Relaxed structures from a DFT study of trisilylamine adsorbed on bare MgO(100)

They can include metastable forms and reference structures, such as a clean host or a free molecule. Learned potentials proposed many of the starting structures, and made any amorphous part.

A slab (H9Mg48NO48Si3), relaxed in r2SCAN+rVV10 with the first 32 atoms held:
109
Lattice="11.8655 0 0 0 11.8655 0 0 0 25" pbc="T T F"
O 1.464 1.476 5
O 4.431 1.476 5
O 7.397 1.476 5
O 10.364 1.476 5
Mg 2.948 2.96 5.04
Mg 5.915 2.96 5.04
Mg 8.881 2.96 5.04
Mg 11.847 2.96 5.04
O 1.464 4.442 5
O 4.431 4.442 5
O 7.397 4.442 5
O 10.364 4.442 5
Mg 2.948 5.926 5.04
Mg 5.915 5.926 5.04
Mg 8.881 5.926 5.04
Mg 11.847 5.926 5.04
O 1.464 7.408 5
O 4.431 7.408 5
O 7.397 7.408 5
O 10.364 7.408 5
Mg 2.948 8.892 5.04
Mg 5.915 8.892 5.04
Mg 8.881 8.892 5.04
Mg 11.847 8.892 5.04
O 1.464 10.375 5
O 4.431 10.375 5
O 7.397 10.375 5
O 10.364 10.375 5
Mg 2.948 11.859 5.04
Mg 5.915 11.859 5.04
Mg 8.881 11.859 5.04
Mg 11.847 11.859 5.04
O 2.938 0.005 7.146
O 11.858 0.004 7.143
Mg 1.464 1.476 7.096
Mg 4.431 1.476 7.13
Mg 7.4 1.474 7.116
Mg 10.364 1.474 7.132
O 11.859 2.949 7.147
O 2.939 2.951 7.143
O 5.915 2.963 7.116
O 8.882 2.961 7.118
Mg 1.464 4.443 7.13
Mg 7.399 4.444 7.118
Mg 10.359 4.447 7.117
Mg 4.44 4.451 7.113
O 2.951 5.926 7.116
O 5.917 5.928 7.115
O 8.879 5.926 7.114
O 11.846 5.924 7.118
Mg 1.463 7.411 7.116
Mg 4.433 7.41 7.117
Mg 7.397 7.409 7.114
Mg 10.362 7.409 7.118
O 2.95 8.893 7.117
O 5.915 8.89 7.114
O 8.875 8.886 7.111
O 11.846 8.889 7.116
Mg 1.463 10.375 7.131
Mg 4.436 10.37 7.117
Mg 7.398 10.374 7.118
Mg 10.354 10.366 7.113
O 5.913 11.858 7.117
O 8.878 11.857 7.116
O 4.437 1.487 9.22
O 7.397 1.478 9.234
O 10.361 1.47 9.218
Mg 3.033 3.044 9.231
Mg 5.931 2.961 9.198
Mg 8.868 2.958 9.2
O 1.476 4.449 9.221
O 7.399 4.443 9.235
O 4.455 4.466 9.229
O 10.344 4.463 9.229
Mg 2.949 5.943 9.198
Mg 5.921 5.932 9.199
Mg 8.877 5.93 9.199
Mg 11.848 5.939 9.2
O 1.466 7.408 9.234
O 4.431 7.41 9.235
O 7.397 7.408 9.235
O 10.361 7.403 9.233
Mg 2.947 8.88 9.2
Mg 5.918 8.889 9.199
Mg 8.875 8.886 9.195
Mg 11.839 8.873 9.218
O 10.335 10.346 9.199
O 1.459 10.372 9.217
O 4.452 10.355 9.229
O 7.392 10.372 9.232
Mg 11.757 11.768 9.233
Mg 5.928 11.859 9.2
Mg 8.862 11.85 9.218
Mg 11.774 3.04 9.256
Mg 3.029 11.786 9.255
O 1.474 1.485 9.354
Si 1.449 1.458 11.056
H 2.552 0.361 11.182
H 0.351 2.561 11.185
H 2.479 2.489 11.541
H 11.778 9.43 11.527
H 9.424 11.782 11.531
N 0.222 0.229 11.614
H 10.201 2.154 12.028
H 2.151 10.206 12.018
Si 10.5 0.719 12.19
Si 0.716 10.506 12.185
H 10.394 0.38 13.634
H 0.384 10.396 13.631

A slab (H9Mg48NO48Si3), relaxed in r2SCAN+rVV10 with the first 32 atoms held:
109
Lattice="11.8655 0 0 0 11.8655 0 0 0 25" pbc="T T F"
O 1.464 1.476 5
O 4.431 1.476 5
O 7.397 1.476 5
O 10.364 1.476 5
Mg 2.948 2.96 5.04
Mg 5.915 2.96 5.04
Mg 8.881 2.96 5.04
Mg 11.847 2.96 5.04
O 1.464 4.442 5
O 4.431 4.442 5
O 7.397 4.442 5
O 10.364 4.442 5
Mg 2.948 5.926 5.04
Mg 5.915 5.926 5.04
Mg 8.881 5.926 5.04
Mg 11.847 5.926 5.04
O 1.464 7.408 5
O 4.431 7.408 5
O 7.397 7.408 5
O 10.364 7.408 5
Mg 2.948 8.892 5.04
Mg 5.915 8.892 5.04
Mg 8.881 8.892 5.04
Mg 11.847 8.892 5.04
O 1.464 10.375 5
O 4.431 10.375 5
O 7.397 10.375 5
O 10.364 10.375 5
Mg 2.948 11.859 5.04
Mg 5.915 11.859 5.04
Mg 8.881 11.859 5.04
Mg 11.847 11.859 5.04
O 2.937 0.003 7.141
O 11.864 0.004 7.148
Mg 1.462 1.478 7.092
Mg 4.433 1.476 7.127
Mg 7.399 1.476 7.111
Mg 10.367 1.477 7.127
O 2.937 2.944 7.148
O 11.86 2.949 7.146
O 5.913 2.959 7.115
O 8.877 2.964 7.11
Mg 1.461 4.442 7.135
Mg 4.435 4.447 7.117
Mg 7.396 4.445 7.116
Mg 10.356 4.452 7.117
O 2.949 5.924 7.118
O 5.916 5.928 7.114
O 8.876 5.93 7.114
O 11.843 5.927 7.121
Mg 1.462 7.407 7.118
Mg 4.432 7.407 7.118
Mg 7.398 7.409 7.115
Mg 10.362 7.41 7.121
O 2.95 8.893 7.117
O 5.917 8.889 7.115
O 8.88 8.891 7.115
O 11.847 8.895 7.12
Mg 1.461 10.377 7.133
Mg 4.441 10.365 7.111
Mg 7.4 10.372 7.116
Mg 10.362 10.374 7.12
O 5.915 11.853 7.112
O 8.881 11.855 7.112
O 4.443 1.457 9.212
O 7.398 1.475 9.228
O 10.357 1.485 9.185
Mg 5.928 2.956 9.197
Mg 8.861 2.959 9.193
O 1.455 4.443 9.215
O 7.393 4.442 9.232
O 4.454 4.462 9.223
O 10.326 4.465 9.223
Mg 2.947 5.936 9.204
Mg 5.918 5.928 9.198
Mg 8.872 5.931 9.201
Mg 11.838 5.948 9.225
O 1.467 7.412 9.233
O 4.432 7.407 9.235
O 7.396 7.409 9.235
O 10.36 7.415 9.234
Mg 2.949 8.875 9.201
Mg 5.921 8.885 9.199
Mg 8.878 8.89 9.201
Mg 11.848 8.884 9.204
O 1.476 10.376 9.232
O 4.453 10.352 9.228
O 7.399 10.375 9.232
O 10.345 10.36 9.233
Mg 3.031 11.776 9.213
Mg 5.933 11.856 9.195
Mg 8.872 11.863 9.194
Mg 3.037 3.028 9.255
Mg 11.748 3.048 9.252
Mg 11.773 11.797 9.281
O 1.482 1.455 9.403
Si 1.471 1.566 11.107
H 2.662 2.591 11.135
H 0.256 0.541 11.238
H 0.065 5.526 11.513
H 9.753 1.751 11.693
N 0.368 2.868 11.664
H 2.378 0.537 11.754
H 2.35 4.764 11.805
Si 0.935 4.467 12.112
Si 10.798 2.366 12.545
H 10.21 3.602 13.127
H 0.769 4.626 13.582
H 11.128 1.439 13.654

A slab (H9Mg48NO48Si3), relaxed in r2SCAN+rVV10 with the first 32 atoms held:
109
Lattice="11.8655 0 0 0 11.8655 0 0 0 25" pbc="T T F"
O 1.464 1.476 5
O 4.431 1.476 5
O 7.397 1.476 5
O 10.364 1.476 5
Mg 2.948 2.96 5.04
Mg 5.915 2.96 5.04
Mg 8.881 2.96 5.04
Mg 11.847 2.96 5.04
O 1.464 4.442 5
O 4.431 4.442 5
O 7.397 4.442 5
O 10.364 4.442 5
Mg 2.948 5.926 5.04
Mg 5.915 5.926 5.04
Mg 8.881 5.926 5.04
Mg 11.847 5.926 5.04
O 1.464 7.408 5
O 4.431 7.408 5
O 7.397 7.408 5
O 10.364 7.408 5
Mg 2.948 8.892 5.04
Mg 5.915 8.892 5.04
Mg 8.881 8.892 5.04
Mg 11.847 8.892 5.04
O 1.464 10.375 5
O 4.431 10.375 5
O 7.397 10.375 5
O 10.364 10.375 5
Mg 2.948 11.859 5.04
Mg 5.915 11.859 5.04
Mg 8.881 11.859 5.04
Mg 11.847 11.859 5.04
Mg 1.465 1.476 7.118
Mg 4.434 1.48 7.124
Mg 7.393 1.48 7.127
Mg 10.364 1.476 7.12
O 2.946 2.962 7.12
O 5.916 2.96 7.132
O 8.881 2.959 7.124
O 11.847 2.96 7.12
Mg 1.466 4.442 7.119
Mg 4.435 4.436 7.126
Mg 7.393 4.437 7.124
Mg 10.365 4.443 7.118
O 2.949 5.925 7.122
O 5.914 5.926 7.122
O 8.881 5.926 7.118
O 11.848 5.927 7.119
Mg 1.465 7.409 7.119
Mg 4.43 7.409 7.118
Mg 7.398 7.41 7.117
Mg 10.366 7.41 7.118
O 2.947 8.89 7.119
O 5.914 8.891 7.119
O 8.882 8.892 7.119
O 11.847 8.892 7.12
Mg 1.464 10.375 7.118
Mg 4.43 10.375 7.117
Mg 7.398 10.376 7.119
Mg 10.364 10.376 7.12
O 2.945 11.856 7.116
O 5.916 11.857 7.12
O 8.88 11.859 7.122
O 11.846 11.858 7.12
O 1.46 1.474 9.238
O 4.42 1.469 9.218
O 10.366 1.476 9.242
Mg 2.941 2.952 9.201
Mg 8.893 2.958 9.201
Mg 11.849 2.96 9.2
O 1.464 4.444 9.242
O 10.367 4.447 9.236
O 7.402 4.45 9.242
Mg 2.946 5.928 9.2
Mg 5.914 5.937 9.194
Mg 8.888 5.934 9.187
Mg 11.849 5.926 9.198
O 1.465 7.409 9.241
O 4.431 7.409 9.241
O 7.399 7.41 9.237
O 10.365 7.41 9.24
Mg 2.948 8.893 9.199
Mg 5.914 8.893 9.199
Mg 8.88 8.894 9.199
Mg 11.848 8.893 9.2
O 1.464 10.375 9.239
O 4.428 10.37 9.236
O 7.398 10.373 9.24
O 10.364 10.375 9.242
Mg 5.907 11.85 9.198
Mg 2.946 11.858 9.193
Mg 8.883 11.856 9.202
Mg 11.848 11.859 9.2
O 7.404 1.471 9.256
Mg 5.912 2.953 9.266
O 4.43 4.447 9.252
H 5.67 0.349 11.415
H 3.352 2.899 11.509
H 8.644 3.62 11.53
N 6.026 3.017 11.707
H 7.044 5.512 11.732
H 4.368 5.087 12.004
Si 7.36 4.109 12.085
H 7.863 1.153 12.154
Si 6.401 1.367 12.207
Si 4.447 3.624 12.201
H 5.944 1.18 13.61
H 7.543 4.079 13.567
H 4.261 3.343 13.651

A slab (H9Mg48NO48Si3), relaxed in r2SCAN+rVV10 with the first 32 atoms held:
109
Lattice="11.8655 0 0 0 11.8655 0 0 0 25" pbc="T T F"
O 1.464 1.476 5
O 4.431 1.476 5
O 7.397 1.476 5
O 10.364 1.476 5
Mg 2.948 2.96 5.04
Mg 5.915 2.96 5.04
Mg 8.881 2.96 5.04
Mg 11.847 2.96 5.04
O 1.464 4.442 5
O 4.431 4.442 5
O 7.397 4.442 5
O 10.364 4.442 5
Mg 2.948 5.926 5.04
Mg 5.915 5.926 5.04
Mg 8.881 5.926 5.04
Mg 11.847 5.926 5.04
O 1.464 7.408 5
O 4.431 7.408 5
O 7.397 7.408 5
O 10.364 7.408 5
Mg 2.948 8.892 5.04
Mg 5.915 8.892 5.04
Mg 8.881 8.892 5.04
Mg 11.847 8.892 5.04
O 1.464 10.375 5
O 4.431 10.375 5
O 7.397 10.375 5
O 10.364 10.375 5
Mg 2.948 11.859 5.04
Mg 5.915 11.859 5.04
Mg 8.881 11.859 5.04
Mg 11.847 11.859 5.04
O 8.886 0.005 7.137
O 11.841 0.006 7.139
Mg 1.472 1.463 7.125
Mg 4.433 1.472 7.115
Mg 7.383 1.455 7.12
Mg 10.365 1.468 7.149
O 2.948 2.965 7.108
O 5.915 2.96 7.112
Mg 1.474 4.441 7.129
Mg 4.435 4.44 7.113
Mg 7.388 4.443 7.126
Mg 10.364 4.439 7.064
O 2.945 5.928 7.114
O 5.914 5.932 7.108
O 8.904 5.909 7.144
O 11.83 5.905 7.144
Mg 1.477 7.421 7.112
Mg 4.431 7.413 7.114
Mg 7.385 7.423 7.11
Mg 10.365 7.418 7.124
O 2.951 8.889 7.11
O 5.91 8.891 7.109
O 8.876 8.884 7.11
O 11.852 8.883 7.11
Mg 1.466 10.378 7.121
Mg 4.43 10.374 7.11
Mg 7.397 10.378 7.123
Mg 10.363 10.386 7.13
O 5.908 11.849 7.104
O 2.953 11.852 7.104
O 8.907 2.973 7.167
O 11.82 2.979 7.175
O 7.341 1.44 9.184
O 1.518 1.463 9.182
O 4.429 1.472 9.222
Mg 8.706 2.879 9.24
Mg 2.978 2.95 9.194
Mg 5.886 2.951 9.231
O 4.433 4.444 9.225
O 1.481 4.462 9.228
O 7.395 4.469 9.187
Mg 2.969 5.928 9.199
Mg 5.899 5.927 9.192
Mg 0.062 6.003 9.205
Mg 8.795 6.029 9.218
O 1.482 7.423 9.229
O 4.431 7.407 9.229
O 7.375 7.433 9.219
O 10.368 7.402 9.228
Mg 2.955 8.897 9.198
Mg 5.906 8.898 9.198
Mg 8.881 8.91 9.196
Mg 11.846 8.907 9.197
O 10.361 10.35 9.192
O 1.485 10.354 9.216
O 4.43 10.372 9.226
O 7.379 10.356 9.225
Mg 5.899 11.849 9.195
Mg 2.958 11.854 9.195
O 10.35 1.526 9.333
Mg 0.132 2.915 9.286
Mg 0.032 11.799 9.292
Mg 8.839 11.797 9.307
O 10.429 4.524 9.559
H 11.529 0.329 11.127
H 9.252 0.412 11.201
H 11.556 2.596 11.152
Si 10.008 4.412 11.178
Si 10.432 1.446 11.261
N 9.157 2.95 11.34
H 9.042 5.563 11.358
H 6.482 2.956 11.553
H 11.156 4.741 12.054
Si 7.757 2.782 12.331
H 10.545 1.409 12.767
H 7.696 1.44 12.951
H 7.704 3.826 13.387
